Relaxed structures from a DFT study of these cases:
- Al on In's site with added H near the interface of amorphous HfO2 on amorphous In2O3
- Al on In's site near the interface of amorphous HfO2 on amorphous In2O3

They can include metastable forms and reference structures, such as a clean host or a free molecule. Learned potentials proposed many of the starting structures, and made any amorphous part.

A periodic cell (AlHf40In51O158, charge +1, net moment 1 μB), relaxed in r2SCAN:
250
Lattice="11 0 0 0 11 0 0 0 26.2338" pbc="T T T"
O 10.886 9.5 0.019
Hf 7.725 8.149 0.222
Hf 5.567 5.489 0.32
O 9.528 7.164 0.274
O 5.839 9.473 0.27
O 10.995 4.578 0.404
In 9.85 0.248 0.623
O 1.083 0.841 0.57
In 1.802 5.708 0.584
O 3.884 6.459 0.556
O 7.748 0.875 0.742
O 2.735 3.685 0.997
O 2.797 9.679 1.119
In 5.755 0.344 1.403
In 0.779 2.915 1.402
In 4.328 8.303 1.426
O 3.806 1.275 1.604
O 6.514 7.205 1.669
O 8.663 9.348 1.689
O 9.922 1.996 1.889
In 10.715 8.347 1.906
In 7.947 2.863 2.031
O 5.606 4.609 2.096
O 1.492 7.259 2.095
In 2.146 0.158 2.455
O 6.128 2.022 2.651
In 4.22 3.07 2.697
O 1.016 4.767 2.894
O 8.283 4.709 3.038
O 0.214 10.206 3.077
O 1.389 1.964 3.286
O 5.668 10.179 3.263
In 6.539 5.923 3.441
O 4.258 7.525 3.413
In 7.506 9.144 3.367
In 10.165 5.372 3.615
In 2.381 6.459 3.786
O 9.987 7.494 3.756
In 10.32 1.434 3.908
O 8.28 1.973 4.096
O 3.529 4.5 4.172
O 2.71 10.565 4.512
In 6.381 0.933 4.583
In 1.597 3.62 4.642
O 7.129 7.554 4.561
O 4.399 1.968 4.664
O 10.452 3.434 4.801
In 4.263 9.043 4.894
In 0.81 9.602 5.034
O 7.901 10.387 5.006
O 2.26 8.062 5.305
O 6.434 4.953 5.395
In 8.319 3.573 5.502
O 1.295 5.609 5.545
O 10.74 0.492 5.698
O 9.212 5.518 5.654
In 8.945 7.552 5.701
In 4.81 3.677 5.823
In 3.255 0.86 6.149
O 5.124 10.64 6.244
O 6.751 2.336 6.256
O 1.913 2.583 6.419
O 10.374 8.92 6.483
O 4.63 7.881 6.706
In 9.011 10.592 6.7
In 10.764 4.981 6.964
In 2.65 6.721 6.988
In 6.052 6.308 7.064
O 4.198 5.179 7.217
O 7.516 7.916 7.237
In 0.369 1.676 7.483
O 4.255 2.322 7.506
O 9.66 3.163 7.464
O 1.942 10.916 7.615
In 6.072 1.391 7.96
In 5.715 9.313 7.965
O 1.553 5.026 8.122
O 10.036 6.471 8.274
O 7.481 10.771 8.267
O 10.228 0.174 8.352
In 2.988 3.637 8.528
In 0.467 9.317 8.52
O 7.268 5.226 8.583
O 1.723 7.696 8.562
O 4.776 0.002 9.105
In 8.243 7.243 9.116
O 1.496 2.22 9.335
In 8.727 3.616 9.365
O 5.948 7.812 9.383
In 2.67 0.421 9.603
O 9.656 8.925 9.64
O 6.655 2.453 9.656
In 0.669 6.116 9.66
In 8.9 10.953 9.973
O 10.447 4.464 10.12
O 4.04 4.296 10.151
In 6.032 4.532 10.159
O 1.391 10.011 10.398
O 9.406 1.911 10.63
In 5.468 0.841 10.963
In 0.389 2.899 11.117
O 8.028 7.383 11.168
Al 5.456 7.869 11.153
O 3.52 1.298 11.336
O 7.796 4.332 11.337
O 3.661 7.49 11.25
O 5.766 9.686 11.343
O 0.574 7.157 11.44
O 1.718 4.678 11.614
O 5.739 6.083 11.604
In 9.799 8.291 11.751
In 2.069 8.66 11.815
In 3.672 5.451 11.955
O 8.935 10.242 11.971
O 6.922 1.035 12.307
In 8.283 2.638 12.43
In 7.636 6.024 12.691
O 0.917 1.588 12.779
O 10.219 3.697 12.91
In 0.221 5.515 12.917
In 2.959 2.354 13.092
O 4.498 3.726 13.073
O 5.904 8.357 13.082
O 0.258 9.089 13.242
In 7.122 10.12 13.208
O 9.538 6.846 13.394
O 3.193 9.12 13.517
In 10.289 10.894 13.481
O 9.235 1.577 14.015
O 3.951 6.096 14.131
O 7.143 3.341 14.16
O 1.617 3.897 14.246
O 3.64 1.029 14.575
Hf 0.103 2.639 14.593
O 6.745 5.919 14.55
O 8.8 9.384 14.579
Hf 4.465 8.076 14.728
Hf 5.418 4.264 14.798
O 0.781 6.4 14.75
In 2.215 10.456 14.761
O 6.852 0.298 15.085
Hf 10.452 7.981 15.113
O 0.467 0.538 15.169
Hf 2.441 5.479 15.518
Hf 7.924 2.165 15.637
O 9.64 3.595 15.661
O 6.223 8.41 15.682
O 1.206 8.834 15.675
O 3.605 3.833 15.915
O 3.836 9.748 16.063
Hf 4.9 0.615 16.18
O 9.198 6.497 16.23
O 5.893 2.568 16.28
O 3.354 7.185 16.316
Hf 7.142 6.803 16.425
Hf 8.054 10.023 16.454
O 9.123 0.766 16.581
O 0.887 2.471 16.602
O 5.697 5.338 16.691
O 9.98 9.221 16.846
Hf 9.375 4.716 17.29
Hf 0.09 0.799 17.401
O 1.773 5.061 17.371
Hf 2.267 8.545 17.36
O 6.247 10.704 17.448
O 8.026 3.203 17.498
O 3.633 1.15 17.614
Hf 2.572 3.118 17.653
O 7.739 8.347 17.717
O 1.461 10.402 17.884
Hf 6.235 3.977 18.011
O 0.682 7.478 18.106
O 7.642 5.607 18.237
O 4.399 3.421 18.558
O 10.615 4.459 18.773
Hf 9.948 8.606 18.818
O 8.499 10.331 18.795
O 1.489 1.674 18.949
O 10.063 1.571 19.025
Hf 6.57 9.663 19.106
O 3.163 9.042 19.18
Hf 2.915 0.147 19.378
Hf 1.218 5.827 19.359
O 5.822 7.838 19.381
O 2.129 3.89 19.635
O 3.156 6.261 19.583
O 9.04 7.204 19.883
O 4.962 10.715 19.895
Hf 0.232 2.932 20.132
O 6.125 4.468 20.082
Hf 7.133 6.399 20.217
O 10.512 9.903 20.243
Hf 8.943 0.579 20.413
Hf 4.09 3.661 20.528
Hf 4.024 7.674 20.513
O 7.208 1.786 20.582
O 0.49 7.425 20.622
O 3.666 1.691 20.779
O 7.193 10.227 21.041
O 0.288 4.91 21.177
O 1.934 10.74 21.211
O 9.584 2.473 21.335
O 8.433 5.125 21.276
Hf 5.627 0.764 21.524
O 5.476 6.654 21.52
Hf 0.851 9.091 21.732
Hf 7.454 3.476 21.824
Hf 9.899 6.525 21.833
O 1.095 2.462 21.987
O 3.2 4.714 21.984
O 7.805 7.577 21.991
O 2.777 8.055 22.046
O 5.377 2.84 22.141
O 9.33 0.11 22.361
O 10.014 8.516 22.635
O 4.265 10.916 22.727
Hf 2.481 1.058 22.821
Hf 8.049 9.549 22.878
Hf 1.322 4.442 23.017
O 6.468 4.773 23.195
O 0.649 6.454 23.202
Hf 10.241 1.772 23.275
Hf 6.499 6.792 23.388
O 6.793 0.309 23.508
O 8.217 2.762 23.504
Hf 4.446 4.391 23.616
O 6.168 8.823 23.639
O 0.824 0.587 23.82
O 3.005 2.813 23.818
O 1.158 9.029 23.823
O 9.21 6.274 23.896
O 10.76 3.643 23.998
O 4.576 6.425 23.993
Hf 2.631 7.303 24.011
O 2.502 5.223 24.506
Hf 5.04 10.3 24.535
Hf 10.476 7.866 24.685
O 8.59 9.01 24.799
O 3.154 0.424 24.869
O 3.534 8.907 24.914
O 9.373 1.108 25.011
Hf 7.447 1.759 25.096
In 9.412 4.732 25.316
O 6.896 6.561 25.435
O 4.989 3.88 25.512
O 5.503 1.121 25.588
O 1.284 7.368 25.609
Hf 1.796 10.084 25.558
In 3.558 2.236 25.881
O 7.856 3.584 26.178

A periodic cell (AlHf40In51O158, charge +2), relaxed in r2SCAN:
250
Lattice="11 0 0 0 11 0 0 0 26.2338" pbc="T T T"
O 10.908 9.519 0.04
Hf 5.373 5.525 0.161
O 9.522 7.221 0.309
Hf 7.737 8.232 0.263
O 5.843 9.525 0.268
O 10.949 4.592 0.455
In 9.823 0.245 0.611
O 1.119 0.861 0.55
O 3.78 6.569 0.622
O 7.74 0.898 0.731
In 1.711 5.769 0.781
O 2.73 3.733 0.981
O 2.822 9.723 1.146
In 0.791 2.895 1.344
In 5.756 0.396 1.398
In 4.372 8.376 1.508
O 3.814 1.33 1.604
O 8.676 9.438 1.734
O 9.946 1.984 1.861
O 6.562 7.516 1.885
In 7.984 2.874 1.972
O 5.562 4.73 1.973
In 10.671 8.445 1.967
O 1.433 7.383 2.21
In 2.175 0.197 2.477
O 6.141 2.109 2.62
In 4.243 3.144 2.672
O 8.315 4.75 2.902
O 1.066 4.87 2.894
O 0.232 10.279 3.143
O 1.399 2.014 3.263
In 6.597 5.911 3.347
O 5.64 10.24 3.283
In 7.407 9.06 3.375
O 4.216 7.611 3.493
In 10.161 5.386 3.564
O 9.859 7.499 3.721
In 10.341 1.431 3.887
In 2.377 6.548 3.861
O 8.311 2.006 4.055
O 3.55 4.534 4.176
In 6.421 0.977 4.531
O 2.72 10.62 4.541
In 1.621 3.652 4.623
O 4.423 1.989 4.653
O 10.473 3.477 4.746
O 7.044 7.469 4.685
In 4.25 9.112 4.976
O 7.895 10.376 4.965
In 0.842 9.688 5.11
O 6.467 4.876 5.27
O 2.264 8.125 5.417
In 8.358 3.56 5.508
O 9.225 5.53 5.643
O 1.352 5.63 5.586
O 10.711 0.536 5.725
In 8.986 7.577 5.677
In 4.821 3.701 5.819
In 3.26 0.923 6.158
O 6.801 2.307 6.233
O 1.891 2.616 6.426
O 5.104 10.683 6.352
O 10.383 8.946 6.501
In 6.146 6.427 6.726
In 8.975 10.591 6.691
O 4.654 7.947 6.801
In 10.812 4.985 6.937
In 2.7 6.748 7.063
O 4.296 5.238 7.235
O 7.53 8.096 7.188
In 0.385 1.644 7.514
O 4.272 2.365 7.48
O 9.706 3.178 7.451
O 1.954 10.928 7.629
In 6.069 1.366 7.913
In 5.699 9.39 8.074
O 1.621 5.049 8.165
O 10.1 6.51 8.21
O 7.488 10.793 8.279
O 10.207 0.143 8.379
O 7.279 5.447 8.378
In 3.01 3.624 8.547
O 1.742 7.723 8.635
In 0.458 9.333 8.551
In 8.299 7.35 8.957
O 4.838 0.179 9.287
O 1.528 2.206 9.348
O 6.744 2.648 9.428
In 8.778 3.548 9.357
In 2.724 0.4 9.65
O 6.132 8.132 9.638
In 0.643 6.125 9.657
O 9.632 8.908 9.736
In 6.129 4.76 9.925
In 8.831 10.94 10.002
O 10.466 4.446 10.107
O 4.287 3.87 10.215
O 1.42 9.992 10.412
O 9.448 1.872 10.623
In 5.3 1.797 10.924
O 8.363 6.807 10.977
In 0.409 2.872 11.122
O 3.748 7.363 11.226
O 7.747 4.177 11.285
Al 5.579 7.742 11.304
O 3.407 1.295 11.453
O 0.581 7.122 11.46
O 1.787 4.624 11.579
O 5.789 5.951 11.614
In 2.129 8.56 11.715
O 7.519 7.79 11.817
In 9.789 8.276 11.837
In 3.751 5.307 11.948
O 6.848 0.938 11.952
O 8.918 10.257 12.012
In 8.281 2.495 12.387
O 0.834 1.569 12.815
In 7.787 5.695 12.783
O 5.58 8.798 12.796
O 10.185 3.714 12.903
In 0.293 5.486 12.93
O 4.544 3.565 13.043
In 2.868 2.335 13.202
In 7.09 10.17 13.216
O 0.217 9.037 13.293
O 9.565 6.763 13.395
O 3.034 9.028 13.501
In 10.292 10.859 13.524
O 9.212 1.546 14.019
O 7.155 3.274 14.1
O 3.969 6.027 14.077
O 1.586 3.89 14.228
O 6.717 5.825 14.513
O 3.595 0.98 14.598
Hf 0.049 2.637 14.605
Hf 4.448 8.069 14.598
O 8.825 9.376 14.603
In 2.175 10.412 14.744
Hf 5.417 4.191 14.793
O 0.791 6.372 14.791
O 6.853 0.301 15.037
Hf 10.443 7.948 15.146
O 0.46 0.538 15.203
O 6.247 8.37 15.397
Hf 2.466 5.474 15.524
Hf 7.918 2.139 15.652
O 9.59 3.583 15.666
O 1.168 8.845 15.736
O 3.587 3.779 15.867
O 3.849 9.711 16.022
Hf 4.884 0.588 16.177
O 5.888 2.559 16.239
O 9.126 6.453 16.197
O 3.377 7.184 16.244
Hf 7.088 6.795 16.364
Hf 8.057 9.979 16.457
O 9.13 0.732 16.59
O 0.867 2.495 16.6
O 5.67 5.314 16.668
O 9.889 9.03 16.921
Hf 9.33 4.72 17.306
Hf 2.335 8.545 17.349
Hf 0.099 0.81 17.416
O 1.849 5.053 17.386
O 6.279 10.765 17.432
O 8 3.187 17.514
O 3.595 1.1 17.592
Hf 2.573 3.088 17.642
O 7.415 8.36 17.613
Hf 6.228 3.988 18.02
O 1.379 10.333 17.968
O 0.784 7.444 18.112
O 7.614 5.617 18.238
O 4.406 3.372 18.538
O 10.629 4.475 18.745
O 8.538 10.225 18.813
O 1.483 1.658 18.94
Hf 10.152 8.612 18.943
O 10.047 1.573 19.015
Hf 6.566 9.662 19.089
O 3.199 9.014 19.195
Hf 2.912 0.121 19.401
Hf 1.262 5.811 19.354
O 5.814 7.866 19.521
O 2.132 3.865 19.619
O 3.2 6.228 19.636
O 9.026 7.27 19.845
O 4.966 10.749 19.863
Hf 0.223 2.937 20.119
O 6.104 4.494 20.077
Hf 7.125 6.421 20.244
O 10.549 9.975 20.35
Hf 8.94 0.558 20.408
Hf 4.086 3.655 20.506
O 7.21 1.788 20.567
O 0.463 7.498 20.601
Hf 4.032 7.646 20.6
O 3.648 1.685 20.788
O 7.186 10.229 21.036
O 0.305 4.944 21.151
O 1.978 10.701 21.23
O 9.584 2.482 21.317
O 8.446 5.14 21.266
Hf 5.629 0.764 21.508
O 5.477 6.626 21.635
Hf 7.472 3.474 21.806
Hf 9.883 6.558 21.844
Hf 0.872 9.105 21.822
O 1.087 2.469 21.973
O 3.197 4.705 21.954
O 7.82 7.578 21.993
O 5.383 2.853 22.114
O 2.759 7.999 22.127
O 9.289 0.136 22.369
O 10.01 8.536 22.676
O 4.277 10.903 22.716
Hf 2.499 1.066 22.809
Hf 8.035 9.563 22.888
Hf 1.311 4.456 23
O 6.511 4.75 23.224
O 0.55 6.439 23.236
Hf 10.244 1.77 23.258
O 6.786 0.291 23.501
O 8.223 2.734 23.469
Hf 6.616 6.753 23.472
Hf 4.455 4.385 23.559
O 6.188 8.787 23.673
O 0.824 0.549 23.761
O 3.008 2.813 23.799
O 9.074 6.302 23.917
O 1.167 8.991 23.9
O 10.759 3.646 24
Hf 2.648 7.29 24.115
O 4.679 6.36 24.203
O 2.532 5.228 24.426
Hf 5.054 10.296 24.535
Hf 10.461 7.876 24.732
O 3.156 0.43 24.847
O 8.594 9.058 24.828
O 9.383 1.109 25
O 3.548 8.91 24.955
Hf 7.448 1.758 25.073
In 9.411 4.731 25.306
O 4.964 3.837 25.46
O 5.5 1.127 25.569
O 6.883 6.597 25.591
O 1.252 7.296 25.647
Hf 1.817 10.111 25.591
In 3.543 2.241 25.867
O 7.885 3.55 26.125

A periodic cell (AlHf40In51O158, charge +2), relaxed in r2SCAN:
250
Lattice="11 0 0 0 11 0 0 0 26.2338" pbc="T T T"
O 10.889 9.514 0.025
Hf 7.72 8.158 0.241
Hf 5.585 5.502 0.328
O 9.529 7.178 0.289
O 5.842 9.483 0.283
O 10.981 4.584 0.421
O 3.885 6.458 0.53
In 9.839 0.252 0.647
O 1.078 0.86 0.569
In 1.796 5.704 0.61
O 7.746 0.889 0.754
O 2.731 3.697 0.999
O 2.791 9.71 1.127
In 5.753 0.356 1.415
In 0.774 2.918 1.392
In 4.3 8.307 1.387
O 3.808 1.296 1.61
O 6.52 7.193 1.664
O 8.663 9.361 1.703
O 9.917 2.01 1.901
In 10.722 8.355 1.909
In 7.943 2.88 2.044
O 5.608 4.615 2.101
O 1.514 7.29 2.083
In 2.144 0.183 2.462
O 6.131 2.028 2.672
In 4.225 3.084 2.708
O 1.029 4.799 2.894
O 8.27 4.718 3.065
O 0.204 10.231 3.06
O 1.389 1.988 3.284
O 5.651 10.195 3.278
O 4.262 7.521 3.372
In 7.494 9.173 3.372
In 6.513 5.939 3.459
In 10.162 5.378 3.608
In 2.384 6.469 3.772
O 10.034 7.505 3.774
In 10.323 1.466 3.917
O 8.282 1.99 4.123
O 3.547 4.512 4.183
O 7.152 7.57 4.549
O 2.693 10.582 4.505
In 6.374 0.955 4.604
In 1.619 3.634 4.636
O 4.389 1.98 4.68
O 10.471 3.464 4.807
In 4.237 9.056 4.828
In 0.786 9.595 5.004
O 7.867 10.398 5.03
O 2.24 8.076 5.271
O 6.427 4.974 5.421
In 8.299 3.595 5.507
O 1.33 5.615 5.551
O 10.741 0.499 5.691
O 9.21 5.527 5.657
In 8.948 7.558 5.694
In 4.825 3.67 5.851
In 3.241 0.864 6.144
O 5.102 10.65 6.234
O 6.73 2.342 6.286
O 1.922 2.599 6.428
O 10.361 8.94 6.479
O 4.625 7.861 6.586
In 9.005 10.614 6.696
In 10.787 4.971 6.927
In 2.656 6.733 6.962
In 6.025 6.319 7.114
O 7.522 7.937 7.248
O 4.191 5.156 7.255
O 9.684 3.166 7.446
In 0.364 1.68 7.466
O 4.244 2.266 7.554
O 1.928 10.92 7.611
In 5.735 9.317 7.818
In 6.067 1.386 8.029
O 1.55 5.015 8.126
O 10.099 6.495 8.22
O 10.21 0.19 8.349
O 7.457 10.752 8.277
In 2.978 3.625 8.513
O 1.733 7.707 8.54
In 0.443 9.303 8.492
O 7.271 5.277 8.61
In 8.325 7.203 9.065
O 5.71 7.724 9.152
O 4.775 10.907 9.182
O 1.476 2.221 9.345
In 8.724 3.598 9.324
O 6.841 2.545 9.532
In 2.625 0.419 9.582
In 0.69 6.109 9.649
O 9.636 8.934 9.63
In 8.891 10.962 9.972
In 6.025 4.451 10.139
O 10.38 4.502 10.13
O 4.035 4.173 10.185
O 1.341 10.006 10.389
O 9.424 1.889 10.675
Al 5.121 7.612 10.778
In 5.295 0.401 11.149
In 0.356 2.925 11.097
O 3.409 7.31 11.11
O 7.984 7.38 11.088
O 3.445 1.145 11.412
O 7.731 4.301 11.386
O 0.488 7.13 11.424
O 5.645 6.092 11.538
O 1.642 4.658 11.595
O 5.456 9.235 11.562
In 9.746 8.277 11.741
In 1.97 8.629 11.8
In 3.601 5.334 11.966
O 9.009 10.246 11.99
O 6.925 0.859 12.164
In 8.255 2.582 12.418
In 7.592 6.028 12.608
O 0.906 1.586 12.752
O 10.194 3.675 12.929
In 0.139 5.519 12.904
O 5.839 8.86 12.956
In 2.953 2.308 13.128
O 4.484 3.685 13.078
O 0.251 9.062 13.242
In 10.505 10.978 13.315
O 9.473 6.866 13.381
O 3.142 9.147 13.436
In 7.386 10.233 13.433
O 9.236 1.497 14.002
O 3.856 6.127 14.048
O 7.108 3.157 14.144
O 1.63 3.85 14.227
O 6.735 5.774 14.449
O 3.714 0.997 14.575
Hf 0.086 2.646 14.607
O 0.751 6.366 14.744
Hf 4.345 8.071 14.681
O 8.869 9.369 14.7
Hf 5.447 4.169 14.795
In 2.248 10.46 14.778
Hf 10.456 7.983 15.143
O 6.936 0.311 15.186
O 0.522 0.564 15.159
O 6.196 8.288 15.282
Hf 2.433 5.452 15.491
Hf 7.971 2.152 15.687
O 9.624 3.591 15.668
O 1.215 8.855 15.699
O 3.614 3.818 15.898
O 3.854 9.726 16.074
Hf 4.938 0.621 16.23
O 9.159 6.477 16.183
O 5.914 2.563 16.308
Hf 7.118 6.806 16.302
O 3.356 7.169 16.284
O 9.222 0.784 16.641
O 0.906 2.511 16.608
O 5.719 5.324 16.638
Hf 8.157 10.04 16.575
O 9.952 9.037 16.961
Hf 9.361 4.746 17.304
Hf 0.153 0.851 17.446
O 1.819 5.061 17.371
Hf 2.331 8.559 17.369
O 8.04 3.21 17.532
O 7.384 8.386 17.542
O 6.304 10.808 17.507
O 3.617 1.125 17.61
Hf 2.6 3.128 17.663
Hf 6.253 4.004 18.016
O 1.398 10.348 17.983
O 0.797 7.447 18.103
O 7.638 5.641 18.218
O 4.425 3.415 18.558
O 10.634 4.482 18.759
O 8.562 10.219 18.821
O 1.515 1.686 18.96
Hf 10.203 8.624 18.975
O 10.085 1.576 19.05
Hf 6.576 9.668 19.121
O 3.219 9.045 19.184
Hf 2.939 0.149 19.424
Hf 1.269 5.819 19.351
O 5.831 7.87 19.473
O 2.152 3.895 19.635
O 3.2 6.256 19.607
O 9.035 7.296 19.831
O 4.981 10.739 19.914
Hf 0.242 2.956 20.145
O 6.149 4.489 20.077
Hf 7.155 6.424 20.213
Hf 8.961 0.576 20.438
O 10.569 10.005 20.371
Hf 4.121 3.681 20.535
O 7.233 1.805 20.596
O 0.473 7.524 20.574
Hf 4.045 7.671 20.56
O 3.682 1.711 20.792
O 7.22 10.25 21.045
O 0.312 4.957 21.157
O 1.991 10.742 21.241
O 9.601 2.494 21.346
O 8.466 5.157 21.261
Hf 5.655 0.787 21.541
O 5.492 6.627 21.54
Hf 7.485 3.501 21.829
Hf 9.908 6.566 21.848
Hf 0.894 9.127 21.815
O 1.114 2.493 21.987
O 3.217 4.724 21.983
O 7.828 7.591 21.992
O 5.402 2.868 22.138
O 2.785 8.066 22.079
O 9.305 0.154 22.399
O 10.026 8.547 22.664
O 4.284 10.944 22.742
Hf 2.509 1.095 22.833
Hf 8.053 9.572 22.9
Hf 1.338 4.475 23.01
O 6.5 4.788 23.206
O 0.669 6.496 23.166
Hf 10.253 1.798 23.293
Hf 6.518 6.807 23.394
O 6.8 0.328 23.521
O 8.233 2.785 23.515
Hf 4.468 4.414 23.618
O 6.169 8.841 23.631
O 0.837 0.593 23.8
O 3.031 2.836 23.823
O 9.233 6.29 23.896
O 1.175 9.041 23.875
O 10.777 3.675 23.995
O 4.593 6.443 24.002
Hf 2.645 7.314 24.055
O 2.513 5.237 24.497
Hf 5.048 10.317 24.546
Hf 10.476 7.887 24.713
O 8.584 9.024 24.816
O 3.162 0.453 24.874
O 9.391 1.143 25.036
O 3.542 8.925 24.953
Hf 7.457 1.781 25.109
In 9.412 4.743 25.319
O 6.914 6.572 25.434
O 5.007 3.895 25.511
O 5.512 1.134 25.598
O 1.266 7.333 25.615
Hf 1.798 10.133 25.579
In 3.58 2.264 25.887
O 7.853 3.604 26.19

A periodic cell (AlHf40In51O158, charge +2), relaxed in r2SCAN:
250
Lattice="11 0 0 0 11 0 0 0 26.2338" pbc="T T T"
O 10.88 9.511 0.026
Hf 7.713 8.166 0.248
Hf 5.524 5.527 0.304
O 9.522 7.183 0.292
O 5.842 9.49 0.261
O 10.981 4.579 0.408
In 9.842 0.257 0.638
O 1.081 0.854 0.559
O 3.84 6.49 0.562
O 7.75 0.874 0.745
In 1.769 5.721 0.656
O 2.732 3.698 0.99
O 2.8 9.709 1.127
In 5.76 0.357 1.408
In 0.777 2.912 1.376
In 4.327 8.326 1.436
O 3.813 1.296 1.607
O 6.464 7.239 1.671
O 8.646 9.342 1.727
O 9.916 2.008 1.894
In 10.696 8.375 1.932
In 7.946 2.887 2.025
O 5.607 4.625 2.067
O 1.485 7.32 2.11
In 2.146 0.183 2.462
O 6.138 2.034 2.661
In 4.234 3.093 2.693
O 1.036 4.816 2.872
O 8.31 4.779 2.9
O 0.194 10.252 3.068
O 1.385 1.993 3.269
O 5.649 10.196 3.265
In 6.571 5.917 3.414
O 4.238 7.556 3.421
In 7.476 9.157 3.405
In 10.159 5.382 3.585
In 2.377 6.5 3.789
O 10.041 7.515 3.805
In 10.319 1.478 3.915
O 8.281 2.043 4.122
O 3.556 4.513 4.166
O 2.674 10.601 4.513
In 6.375 0.964 4.602
In 1.633 3.64 4.611
O 7.159 7.529 4.567
O 4.393 1.978 4.676
O 10.488 3.48 4.804
In 4.22 9.073 4.884
In 0.777 9.621 5.017
O 7.875 10.432 5.016
O 2.243 8.103 5.317
O 6.447 4.926 5.366
O 1.348 5.63 5.532
In 8.312 3.56 5.583
O 9.188 5.512 5.612
O 10.719 0.531 5.705
In 8.983 7.551 5.734
In 4.819 3.663 5.848
In 3.244 0.885 6.15
O 5.073 10.628 6.229
O 6.719 2.315 6.305
O 1.923 2.623 6.415
O 10.361 8.978 6.493
O 4.63 7.868 6.69
In 8.984 10.636 6.714
In 10.802 4.978 6.866
In 6.083 6.328 6.977
In 2.667 6.748 6.984
O 4.213 5.176 7.212
O 7.505 8.006 7.205
In 0.372 1.705 7.474
O 9.699 3.206 7.45
O 4.23 2.284 7.588
O 1.92 10.963 7.616
In 5.734 9.355 7.872
In 6.069 1.447 8.112
O 1.546 5.073 8.119
O 9.98 6.486 8.139
O 7.459 10.806 8.292
O 10.194 0.232 8.371
In 2.998 3.7 8.537
O 1.693 7.759 8.522
In 0.457 9.403 8.497
O 7.249 5.404 8.575
In 8.23 7.327 9.088
O 4.779 10.93 9.198
O 1.506 2.275 9.343
In 8.781 3.697 9.341
O 5.989 7.977 9.391
O 6.901 2.72 9.451
In 0.561 6.233 9.538
In 2.665 0.485 9.574
O 9.671 8.938 9.636
In 8.855 0.004 10.012
O 4.079 4.372 10.148
In 6.077 4.58 10.142
O 10.463 4.56 10.169
O 1.401 10.043 10.381
O 9.47 1.94 10.645
Al 5.406 7.808 11.036
In 0.377 2.923 11.114
O 8.128 7.312 11.159
O 3.638 7.488 11.186
In 5.237 0.167 11.252
O 3.483 1.158 11.418
O 7.793 4.317 11.367
O 0.632 7.072 11.432
O 5.772 6.161 11.668
In 9.858 8.265 11.746
O 1.82 4.452 11.788
In 2.046 8.657 11.771
O 7.024 0.843 11.905
In 3.686 5.46 11.967
O 5.827 9.284 11.973
O 9.068 10.223 11.977
In 8.251 2.558 12.371
In 7.735 5.96 12.68
O 0.915 1.582 12.794
O 10.212 3.701 12.93
In 0.269 5.485 12.931
In 2.925 2.423 13.051
O 4.492 3.755 13.08
O 0.337 9.076 13.213
In 7.318 10.204 13.275
O 9.584 6.856 13.418
In 10.466 10.943 13.38
O 3.19 9.155 13.468
O 9.258 1.526 13.979
O 7.046 3.029 14.072
O 3.827 6.189 14.086
O 1.594 3.889 14.334
O 3.705 1.04 14.524
O 6.934 5.533 14.536
Hf 0.079 2.644 14.61
O 6.297 7.728 14.642
O 8.896 9.393 14.609
Hf 5.459 4.094 14.8
O 0.816 6.406 14.769
Hf 4.25 8.116 14.789
O 6.118 9.192 14.846
In 2.237 10.514 14.75
O 6.971 0.398 15.094
Hf 10.472 7.963 15.137
O 0.508 0.565 15.199
Hf 2.455 5.445 15.526
Hf 7.972 2.143 15.651
O 9.604 3.583 15.654
O 1.204 8.898 15.702
O 3.612 3.791 15.918
O 3.776 9.759 16.142
Hf 4.917 0.648 16.187
O 9.223 6.41 16.222
O 5.908 2.565 16.303
Hf 7.199 6.646 16.311
O 3.359 7.189 16.368
Hf 8.107 10.042 16.454
O 9.208 0.76 16.618
O 0.865 2.527 16.642
O 5.689 5.294 16.649
O 9.854 8.959 16.927
O 7.113 8.393 17.231
Hf 9.389 4.674 17.324
Hf 0.122 0.85 17.441
O 1.825 5.059 17.401
Hf 2.282 8.59 17.397
O 6.298 10.859 17.446
O 8.03 3.179 17.538
O 3.576 1.117 17.575
Hf 2.589 3.115 17.668
Hf 6.244 3.977 18.022
O 0.777 7.433 18.107
O 1.298 10.319 18.055
O 7.647 5.615 18.194
O 4.425 3.368 18.571
O 10.648 4.455 18.79
O 8.505 10.138 18.762
O 10.058 1.559 19.042
O 1.503 1.677 18.968
Hf 10.186 8.619 18.952
Hf 6.521 9.681 19.05
O 3.219 9.059 19.19
Hf 2.919 0.157 19.43
Hf 1.273 5.808 19.365
O 5.852 7.864 19.444
O 2.156 3.883 19.648
O 3.198 6.262 19.625
O 8.991 7.307 19.776
O 4.978 10.765 19.875
O 6.138 4.493 20.077
Hf 0.237 2.934 20.154
Hf 7.142 6.423 20.23
Hf 8.936 0.539 20.414
O 10.511 9.991 20.374
Hf 4.113 3.662 20.54
O 7.218 1.792 20.576
O 0.442 7.512 20.581
Hf 4.047 7.68 20.564
O 3.657 1.694 20.807
O 7.197 10.224 21.005
O 0.316 4.943 21.17
O 8.476 5.141 21.238
O 1.963 10.728 21.232
O 9.588 2.469 21.332
Hf 5.652 0.771 21.539
O 5.489 6.654 21.552
Hf 7.486 3.484 21.808
Hf 0.871 9.117 21.818
Hf 9.902 6.55 21.855
O 1.104 2.478 21.993
O 3.217 4.716 21.984
O 7.834 7.564 21.985
O 5.4 2.846 22.131
O 2.766 8.044 22.075
O 9.272 0.145 22.381
O 10.012 8.538 22.67
O 4.268 10.915 22.723
Hf 2.503 1.078 22.832
Hf 8.035 9.559 22.88
Hf 1.331 4.458 23.017
O 6.495 4.78 23.178
O 0.637 6.475 23.186
Hf 10.242 1.778 23.277
Hf 6.538 6.789 23.416
O 6.78 0.307 23.491
O 8.219 2.76 23.493
Hf 4.465 4.403 23.615
O 6.159 8.822 23.614
O 0.824 0.567 23.783
O 3.024 2.823 23.82
O 9.196 6.28 23.895
O 1.166 9.021 23.874
O 10.761 3.656 23.989
O 4.613 6.422 24.049
Hf 2.639 7.3 24.062
O 2.515 5.231 24.485
Hf 5.041 10.301 24.537
Hf 10.464 7.878 24.72
O 8.56 9.012 24.807
O 3.155 0.44 24.865
O 3.536 8.915 24.94
O 9.384 1.117 25.016
Hf 7.455 1.766 25.098
In 9.407 4.732 25.316
O 5 3.89 25.508
O 6.915 6.559 25.458
O 5.51 1.126 25.582
O 1.26 7.327 25.62
Hf 1.798 10.114 25.582
In 3.577 2.253 25.883
O 7.869 3.563 26.158
